Relaxed surfaces of Nb3S2 (I4/mmm)

Miller indices refer to the conventional cell with roughly a = 3.3 Å, c = 15.4 Å. A slab's termination, or an adsorbate's site, needn't be the most stable one. Unless it was free, the lattice is the bulk crystal's, which may come from another functional.

A (001) slab (6 Nb and 4 S atoms), relaxed in r2SCAN+D4:
10
Lattice="3.3389 0 0 0 3.3389 0 0 0 27.892" pbc="T T F"
S 0 0 7.359
Nb 1.669 1.669 8.37
Nb 0 0 9.986
Nb 1.669 1.669 11.621
S 0 0 12.607
S 1.669 1.669 15.285
Nb 0 0 16.271
Nb 1.669 1.669 17.907
Nb 0 0 19.522
S 1.669 1.669 20.533
